Relaxed point defects in Zn4P6ON12 (I-43m)

Each is one defect in a periodic cell, named by the atoms that it adds and removes. Nearby atoms may have rearranged, and its site needn't be the most stable one. Unless it was free, the lattice is the bulk crystal's, which may come from another functional.

Al in place of one Zn atom (AlN48O4P24Zn15, charge +1), loosely relaxed in r2SCAN:
92
Lattice="-8.0233 -8.0233 0 -8.0233 0 -8.0233 0 -8.0233 -8.0233" pbc="T T T"
O -15.844 -15.85 -15.862
Al -14.774 -14.784 -14.778
Zn -9.227 -9.234 -14.803
Zn -10.834 -13.233 -13.218
Zn -13.219 -10.847 -13.217
N -6.918 -6.928 -12.873
N -9.123 -9.132 -12.811
O -12.03 -12.045 -12.037
P -8.024 -10.04 -12.031
P -10.03 -8.033 -12.03
P -6.012 -8.041 -12.036
P -8.029 -6.022 -12.035
N -6.925 -9.124 -11.254
N -9.113 -6.934 -11.253
N -8.807 -10.936 -10.926
N -10.927 -8.817 -10.926
N -5.116 -7.245 -10.943
N -7.233 -5.125 -10.942
Zn -13.215 -13.228 -10.839
Zn -10.842 -10.853 -10.841
P -8.024 -12.042 -10.031
P -12.031 -8.032 -10.032
P -4.013 -8.036 -10.032
P -8.025 -4.023 -10.031
Zn -9.22 -14.816 -9.218
Zn -14.804 -9.225 -9.219
Zn -6.831 -9.222 -9.21
Zn -9.21 -6.844 -9.209
N -9.125 -12.817 -9.123
N -6.925 -11.265 -9.112
N -12.806 -9.134 -9.124
N -4.796 -9.139 -9.125
N -11.254 -6.935 -9.112
N -3.226 -6.933 -9.125
N -9.127 -4.807 -9.124
N -6.923 -3.234 -9.125
N -10.927 -10.936 -8.806
N -5.115 -5.124 -8.812
P -10.03 -12.039 -8.022
P -6.011 -12.047 -8.031
P -12.03 -10.04 -8.021
P -4.011 -10.042 -8.023
O -8.022 -8.035 -8.028
P -12.037 -6.021 -8.031
P -4.015 -6.027 -8.022
P -10.031 -4.022 -8.023
P -6.018 -4.024 -8.022
N -5.117 -10.953 -7.236
N -10.943 -5.127 -7.238
N -2.906 -5.124 -7.244
N -5.115 -2.916 -7.243
N -6.917 -12.88 -6.916
N -9.113 -11.259 -6.924
N -11.248 -9.123 -6.924
N -3.221 -9.136 -6.921
N -12.87 -6.927 -6.915
N -4.798 -6.929 -6.918
N -6.92 -4.808 -6.919
N -9.126 -3.23 -6.922
Zn -9.207 -9.217 -6.833
Zn -6.832 -6.844 -6.83
P -8.032 -12.045 -6.012
P -12.036 -8.044 -6.012
P -4.014 -8.032 -6.017
P -8.023 -4.023 -6.019
Zn -2.838 -5.221 -5.213
Zn -5.212 -2.853 -5.211
N -7.238 -10.953 -5.114
N -5.116 -8.818 -5.113
N -10.943 -7.251 -5.115
N -2.906 -7.254 -5.114
N -8.806 -5.127 -5.114
N -0.785 -5.144 -5.133
N -7.245 -2.916 -5.114
N -5.134 -0.799 -5.132
N -9.126 -9.136 -4.8
N -6.92 -6.93 -4.795
P -8.027 -10.041 -4.011
P -10.031 -8.038 -4.011
P -6.017 -8.031 -4.01
P -8.022 -6.029 -4.01
O -4.016 -4.029 -4.023
N -6.923 -9.137 -3.224
N -9.128 -6.933 -3.223
N -5.114 -7.248 -2.905
N -7.24 -5.123 -2.905
N -0.789 -2.925 -2.913
N -2.916 -0.801 -2.914
Zn -5.21 -5.216 -2.842
Zn -2.824 -2.836 -2.823
N -5.133 -5.143 -0.791
N -2.915 -2.925 -0.788

Al in place of one Zn atom (AlN48O4P24Zn15, charge -1), loosely relaxed in r2SCAN:
92
Lattice="-8.0233 -8.0233 0 -8.0233 0 -8.0233 0 -8.0233 -8.0233" pbc="T T T"
Zn -9.186 -9.227 -15.437
Al -14.663 -14.663 -14.789
Zn -10.827 -13.24 -13.21
Zn -13.228 -10.84 -13.208
N -6.909 -6.92 -12.892
N -9.159 -9.17 -12.822
P -8.061 -10.044 -12.055
P -10.035 -8.075 -12.05
O -12.042 -12.056 -12.035
P -6.023 -8.043 -12.047
P -8.034 -6.038 -12.047
N -6.943 -9.125 -11.275
N -9.115 -6.957 -11.272
N -8.813 -10.95 -10.919
N -10.942 -8.828 -10.918
N -5.131 -7.252 -10.946
N -7.242 -5.148 -10.948
Zn -13.226 -13.234 -10.82
Zn -10.838 -10.851 -10.825
P -8.043 -12.064 -10.02
P -12.059 -8.058 -10.018
P -4.02 -8.03 -10.027
P -8.018 -4.039 -10.026
Zn -6.84 -9.235 -9.234
Zn -9.229 -6.857 -9.231
Zn -9.101 -15.011 -9.086
N -9.143 -12.839 -9.121
N -6.936 -11.274 -9.108
N -12.836 -9.151 -9.119
Zn -15.113 -9.1 -9.054
N -4.803 -9.145 -9.131
N -11.268 -6.95 -9.107
N -3.246 -6.922 -9.142
N -9.136 -4.822 -9.132
N -6.906 -3.271 -9.148
N -10.937 -10.945 -8.794
N -5.119 -5.136 -8.798
P -10.033 -12.058 -8.025
P -6.012 -12.03 -8.019
P -12.056 -10.041 -8.028
P -4.021 -10.038 -8.009
O -8.028 -8.043 -8.028
P -12.025 -6.025 -8.02
P -4.015 -6.041 -8.022
P -10.028 -4.041 -8.009
P -6.029 -4.03 -8.025
N -5.135 -10.93 -7.231
N -10.925 -5.151 -7.231
N -2.915 -5.131 -7.235
N -5.119 -2.933 -7.234
N -6.877 -12.803 -6.855
N -9.119 -11.26 -6.921
N -3.258 -9.166 -6.898
N -11.255 -9.128 -6.922
N -12.804 -6.892 -6.862
N -4.799 -6.943 -6.912
N -6.927 -4.814 -6.912
N -9.159 -3.287 -6.892
Zn -9.218 -9.225 -6.818
Zn -6.827 -6.842 -6.806
P -8.032 -12.021 -5.994
P -4.017 -8.054 -6.008
P -12.017 -8.043 -5.995
P -8.039 -4.033 -6.009
Zn -2.838 -5.243 -5.208
Zn -5.225 -2.855 -5.212
N -7.249 -10.932 -5.092
N -5.132 -8.822 -5.096
N -10.924 -7.262 -5.094
N -2.927 -7.262 -5.099
N -8.808 -5.147 -5.097
N -0.783 -5.137 -5.132
N -7.246 -2.941 -5.1
N -5.124 -0.8 -5.127
N -9.128 -9.139 -4.776
N -6.93 -6.944 -4.775
P -8.024 -10.032 -3.976
P -10.023 -8.036 -3.979
P -6.029 -8.045 -3.98
P -8.031 -6.041 -3.983
O -4.016 -4.035 -4.008
N -6.927 -9.142 -3.189
N -9.134 -6.933 -3.195
N -5.112 -7.249 -2.902
N -7.238 -5.123 -2.901
N -0.793 -2.947 -2.91
N -2.933 -0.807 -2.911
Zn -5.22 -5.237 -2.807
Zn -2.818 -2.835 -2.797
N -5.108 -5.115 -0.763
N -2.93 -2.944 -0.771
O -7.301 -7.251 -0.191

Al in place of one Zn atom (AlN48O4P24Zn15, atomic moments summing to 0.5 μB), loosely relaxed in r2SCAN:
92
Lattice="-8.0233 -8.0233 0 -8.0233 0 -8.0233 0 -8.0233 -8.0233" pbc="T T T"
O -15.746 -15.759 -15.792
Zn -9.16 -9.165 -14.926
Al -14.728 -14.739 -14.736
Zn -10.828 -13.236 -13.221
Zn -13.222 -10.841 -13.221
N -9.134 -9.143 -12.831
N -6.901 -6.911 -12.845
O -12.035 -12.049 -12.041
P -8.037 -10.04 -12.044
P -10.031 -8.046 -12.043
P -6.011 -8.042 -12.032
P -8.031 -6.021 -12.03
N -6.933 -9.126 -11.261
N -9.115 -6.943 -11.26
N -8.809 -10.94 -10.93
N -10.931 -8.82 -10.93
N -5.121 -7.248 -10.937
N -7.236 -5.13 -10.936
Zn -13.219 -13.231 -10.832
Zn -10.842 -10.854 -10.841
P -8.035 -12.054 -10.031
P -12.044 -8.044 -10.031
P -4.011 -8.032 -10.029
P -8.021 -4.021 -10.029
Zn -9.163 -14.924 -9.16
Zn -14.916 -9.167 -9.162
Zn -6.829 -9.231 -9.219
Zn -9.219 -6.841 -9.217
N -9.135 -12.834 -9.132
N -6.932 -11.272 -9.114
N -12.824 -9.144 -9.133
N -4.794 -9.139 -9.127
N -11.261 -6.942 -9.114
N -3.237 -6.922 -9.139
N -9.127 -4.806 -9.125
N -6.913 -3.245 -9.139
N -10.931 -10.941 -8.807
N -5.117 -5.125 -8.809
P -10.031 -12.052 -8.033
P -6.009 -12.043 -8.031
P -12.042 -10.041 -8.033
P -4.009 -10.039 -8.019
O -8.026 -8.04 -8.033
P -12.032 -6.02 -8.031
P -4.014 -6.032 -8.029
P -10.028 -4.018 -8.019
P -6.023 -4.023 -8.028
N -5.122 -10.947 -7.239
N -10.936 -5.131 -7.24
N -2.912 -5.124 -7.245
N -5.115 -2.921 -7.244
N -6.901 -12.851 -6.898
N -9.115 -11.266 -6.931
N -11.255 -9.125 -6.931
N -3.233 -9.149 -6.911
N -12.84 -6.91 -6.897
N -4.798 -6.933 -6.922
N -6.924 -4.808 -6.923
N -9.14 -3.239 -6.911
Zn -9.214 -9.226 -6.831
Zn -6.83 -6.842 -6.827
P -8.033 -12.04 -6.008
P -12.031 -8.045 -6.009
P -4.013 -8.04 -6.022
P -8.03 -4.022 -6.024
Zn -2.836 -5.227 -5.217
Zn -5.218 -2.851 -5.217
N -7.241 -10.947 -5.117
N -5.119 -8.816 -5.115
N -10.936 -7.253 -5.117
N -2.913 -7.256 -5.113
N -8.804 -5.13 -5.117
N -0.785 -5.142 -5.13
N -7.246 -2.923 -5.113
N -5.131 -0.798 -5.13
N -9.127 -9.137 -4.797
N -6.925 -6.935 -4.795
P -8.024 -10.039 -4.007
P -10.029 -8.034 -4.006
P -6.023 -8.038 -4.009
P -8.029 -6.034 -4.009
O -4.015 -4.028 -4.022
N -6.914 -9.149 -3.232
N -9.14 -6.924 -3.231
N -5.114 -7.25 -2.91
N -7.241 -5.124 -2.911
N -0.789 -2.933 -2.92
N -2.924 -0.801 -2.92
Zn -5.214 -5.223 -2.839
Zn -2.816 -2.829 -2.814
N -5.131 -5.142 -0.789
N -2.923 -2.933 -0.787

Al in place of one Zn atom (AlN48O4P24Zn15, charge +1), loosely relaxed in HSE06:
92
Lattice="-8.0233 -8.0233 0 -8.0233 0 -8.0233 0 -8.0233 -8.0233" pbc="T T T"
O -15.854 -15.868 -15.86
Al -14.785 -14.794 -14.783
Zn -9.236 -9.246 -14.787
Zn -10.835 -13.23 -13.22
Zn -13.22 -10.845 -13.219
N -6.915 -6.925 -12.869
N -9.123 -9.134 -12.797
O -12.032 -12.042 -12.031
P -8.019 -10.042 -12.033
P -10.032 -8.03 -12.033
P -6.011 -8.041 -12.04
P -8.031 -6.021 -12.041
N -6.925 -9.12 -11.261
N -9.111 -6.935 -11.261
N -8.795 -10.935 -10.925
N -10.925 -8.805 -10.925
N -5.118 -7.252 -10.944
N -7.243 -5.129 -10.945
Zn -13.22 -13.23 -10.832
Zn -10.836 -10.846 -10.836
P -8.02 -12.042 -10.03
P -12.031 -8.031 -10.03
P -4.015 -8.035 -10.032
P -8.025 -4.024 -10.033
Zn -9.222 -14.807 -9.223
Zn -14.796 -9.234 -9.225
Zn -6.833 -9.222 -9.212
Zn -9.211 -6.843 -9.212
N -9.124 -12.81 -9.125
N -6.926 -11.27 -9.11
N -12.799 -9.134 -9.125
N -4.795 -9.134 -9.127
N -11.259 -6.937 -9.11
N -3.23 -6.934 -9.128
N -9.124 -4.805 -9.128
N -6.924 -3.242 -9.128
N -10.925 -10.936 -8.797
N -5.114 -5.125 -8.8
P -10.031 -12.043 -8.023
P -6.013 -12.048 -8.031
P -12.032 -10.042 -8.023
P -4.018 -10.042 -8.029
O -8.023 -8.033 -8.021
P -12.037 -6.023 -8.031
P -4.009 -6.027 -8.024
P -10.032 -4.028 -8.029
P -6.016 -4.02 -8.024
N -5.119 -10.953 -7.243
N -10.943 -5.128 -7.243
N -2.905 -5.125 -7.246
N -5.114 -2.915 -7.246
N -6.913 -12.881 -6.915
N -9.111 -11.273 -6.925
N -11.262 -9.121 -6.926
N -3.236 -9.139 -6.924
N -12.871 -6.923 -6.915
N -4.785 -6.927 -6.918
N -6.917 -4.794 -6.918
N -9.129 -3.247 -6.923
Zn -9.214 -9.224 -6.831
Zn -6.826 -6.835 -6.826
P -8.029 -12.05 -6.012
P -12.038 -8.039 -6.012
P -4.011 -8.031 -6.015
P -8.021 -4.022 -6.014
Zn -2.834 -5.218 -5.208
Zn -5.208 -2.845 -5.208
N -7.242 -10.955 -5.119
N -5.114 -8.811 -5.116
N -10.945 -7.251 -5.118
N -2.906 -7.255 -5.113
N -8.802 -5.125 -5.116
N -0.781 -5.144 -5.136
N -7.243 -2.917 -5.113
N -5.134 -0.79 -5.136
N -9.125 -9.136 -4.793
N -6.918 -6.929 -4.787
P -8.024 -10.042 -4.017
P -10.031 -8.034 -4.017
P -6.017 -8.034 -4.014
P -8.023 -6.026 -4.014
O -4.015 -4.025 -4.012
N -6.922 -9.138 -3.232
N -9.128 -6.931 -3.233
N -5.115 -7.259 -2.906
N -7.247 -5.126 -2.906
N -0.778 -2.924 -2.917
N -2.914 -0.786 -2.916
Zn -5.21 -5.221 -2.832
Zn -2.818 -2.826 -2.818
N -5.135 -5.146 -0.778
N -2.916 -2.926 -0.778

Al in place of one Zn atom (AlN48O4P24Zn15, atomic moments summing to 0.5 μB), relaxed in HSE06:
92
Lattice="-8.0233 -8.0233 0 -8.0233 0 -8.0233 0 -8.0233 -8.0233" pbc="T T T"
O -15.735 -15.753 -15.784
Zn -9.164 -9.174 -14.933
Al -14.726 -14.737 -14.736
Zn -10.828 -13.235 -13.225
Zn -13.225 -10.838 -13.224
N -9.136 -9.146 -12.826
N -6.897 -6.907 -12.845
O -12.037 -12.048 -12.038
P -8.036 -10.041 -12.047
P -10.031 -8.047 -12.048
P -6.012 -8.04 -12.035
P -8.03 -6.022 -12.035
N -6.935 -9.123 -11.271
N -9.113 -6.945 -11.27
N -8.801 -10.94 -10.931
N -10.93 -8.811 -10.931
N -5.122 -7.256 -10.938
N -7.247 -5.132 -10.938
Zn -13.225 -13.234 -10.828
Zn -10.839 -10.849 -10.837
P -8.035 -12.055 -10.031
P -12.044 -8.045 -10.031
P -4.012 -8.031 -10.028
P -8.021 -4.022 -10.028
Zn -9.164 -14.93 -9.159
Zn -14.917 -9.175 -9.159
Zn -6.828 -9.23 -9.222
Zn -9.221 -6.839 -9.221
N -9.136 -12.83 -9.135
N -6.934 -11.279 -9.113
N -12.817 -9.146 -9.135
N -4.79 -9.139 -9.129
N -11.268 -6.944 -9.113
N -3.243 -6.921 -9.14
N -9.129 -4.8 -9.129
N -6.912 -3.253 -9.14
N -10.93 -10.941 -8.799
N -5.116 -5.126 -8.8
P -10.031 -12.055 -8.034
P -6.011 -12.043 -8.031
P -12.044 -10.042 -8.033
P -4.011 -10.038 -8.021
O -8.027 -8.038 -8.029
P -12.032 -6.021 -8.031
P -4.012 -6.032 -8.029
P -10.028 -4.021 -8.021
P -6.022 -4.022 -8.029
N -5.123 -10.946 -7.247
N -10.936 -5.132 -7.248
N -2.911 -5.125 -7.249
N -5.114 -2.922 -7.248
N -6.896 -12.848 -6.895
N -9.113 -11.276 -6.932
N -3.242 -9.152 -6.91
N -11.266 -9.124 -6.932
N -12.838 -6.906 -6.894
N -4.788 -6.932 -6.921
N -6.922 -4.798 -6.921
N -9.142 -3.252 -6.91
Zn -9.219 -9.229 -6.827
Zn -6.825 -6.835 -6.823
P -8.031 -12.041 -6.009
P -12.031 -8.041 -6.009
P -4.013 -8.04 -6.022
P -8.03 -4.023 -6.022
Zn -2.832 -5.228 -5.216
Zn -5.218 -2.843 -5.215
N -7.248 -10.946 -5.118
N -5.119 -8.81 -5.115
N -10.937 -7.258 -5.118
N -2.913 -7.26 -5.114
N -8.8 -5.129 -5.116
N -0.776 -5.142 -5.132
N -7.25 -2.924 -5.114
N -5.132 -0.786 -5.132
N -9.128 -9.138 -4.789
N -6.923 -6.933 -4.786
P -8.022 -10.038 -4.008
P -10.028 -8.031 -4.008
P -6.023 -8.04 -4.009
P -8.029 -6.033 -4.01
O -4.016 -4.026 -4.016
N -6.912 -9.15 -3.237
N -9.14 -6.922 -3.236
N -5.115 -7.258 -2.91
N -7.248 -5.125 -2.91
N -0.78 -2.934 -2.922
N -2.924 -0.789 -2.921
Zn -5.216 -5.226 -2.831
Zn -2.812 -2.821 -2.809
N -5.133 -5.143 -0.776
N -2.925 -2.934 -0.778

Al in place of one Zn atom (AlN48O4P24Zn15, charge -1), relaxed in HSE06:
92
Lattice="-8.0233 -8.0233 0 -8.0233 0 -8.0233 0 -8.0233 -8.0233" pbc="T T T"
Zn -9.193 -9.231 -15.423
Al -14.656 -14.656 -14.777
Zn -10.824 -13.24 -13.216
Zn -13.228 -10.837 -13.214
N -6.906 -6.919 -12.881
N -9.162 -9.172 -12.816
P -8.063 -10.042 -12.056
P -10.033 -8.075 -12.054
O -12.042 -12.055 -12.033
P -6.022 -8.047 -12.048
P -8.036 -6.037 -12.05
N -6.945 -9.125 -11.281
N -9.114 -6.957 -11.281
N -8.803 -10.948 -10.919
N -10.941 -8.815 -10.919
N -5.132 -7.262 -10.946
N -7.251 -5.149 -10.949
Zn -13.23 -13.239 -10.817
Zn -10.834 -10.843 -10.824
P -8.045 -12.064 -10.019
P -12.06 -8.06 -10.017
P -4.019 -8.03 -10.026
P -8.017 -4.037 -10.027
Zn -6.835 -9.237 -9.235
Zn -9.23 -6.85 -9.235
Zn -9.093 -15.011 -9.086
N -9.146 -12.832 -9.125
N -6.938 -11.282 -9.107
N -12.833 -9.154 -9.123
Zn -15.096 -9.097 -9.061
N -4.797 -9.145 -9.133
N -11.274 -6.952 -9.108
N -3.251 -6.922 -9.143
N -9.136 -4.814 -9.135
N -6.904 -3.28 -9.15
N -10.939 -10.946 -8.787
N -5.119 -5.137 -8.789
P -10.034 -12.06 -8.028
P -6.011 -12.03 -8.019
P -12.059 -10.042 -8.031
P -4.022 -10.036 -8.011
O -8.031 -8.043 -8.026
P -12.024 -6.026 -8.021
P -4.012 -6.043 -8.024
P -10.027 -4.042 -8.012
P -6.029 -4.03 -8.026
N -5.135 -10.929 -7.239
N -10.922 -5.152 -7.24
N -2.916 -5.131 -7.239
N -5.12 -2.933 -7.239
N -6.872 -12.794 -6.851
N -9.119 -11.273 -6.922
N -3.267 -9.168 -6.897
N -11.266 -9.13 -6.924
N -12.794 -6.889 -6.857
N -4.79 -6.94 -6.913
N -6.926 -4.805 -6.912
N -9.162 -3.293 -6.892
Zn -9.225 -9.231 -6.815
Zn -6.823 -6.837 -6.806
P -8.033 -12.022 -5.992
P -4.016 -8.053 -6.01
P -12.016 -8.046 -5.993
P -8.04 -4.033 -6.011
Zn -2.839 -5.244 -5.207
Zn -5.233 -2.853 -5.21
N -7.254 -10.932 -5.094
N -5.13 -8.815 -5.099
N -10.924 -7.266 -5.096
N -2.927 -7.268 -5.101
N -8.802 -5.146 -5.1
N -0.78 -5.135 -5.131
N -7.258 -2.939 -5.102
N -5.124 -0.794 -5.128
N -9.13 -9.141 -4.77
N -6.929 -6.942 -4.769
P -8.023 -10.031 -3.979
P -10.022 -8.035 -3.982
P -6.029 -8.047 -3.985
P -8.033 -6.042 -3.987
O -4.022 -4.034 -4.003
N -6.923 -9.145 -3.201
N -9.135 -6.932 -3.204
N -5.112 -7.259 -2.904
N -7.249 -5.124 -2.902
N -0.785 -2.947 -2.913
N -2.932 -0.798 -2.913
Zn -5.229 -5.24 -2.8
Zn -2.815 -2.829 -2.795
N -5.109 -5.118 -0.753
N -2.928 -2.942 -0.761
O -7.303 -7.259 -0.162
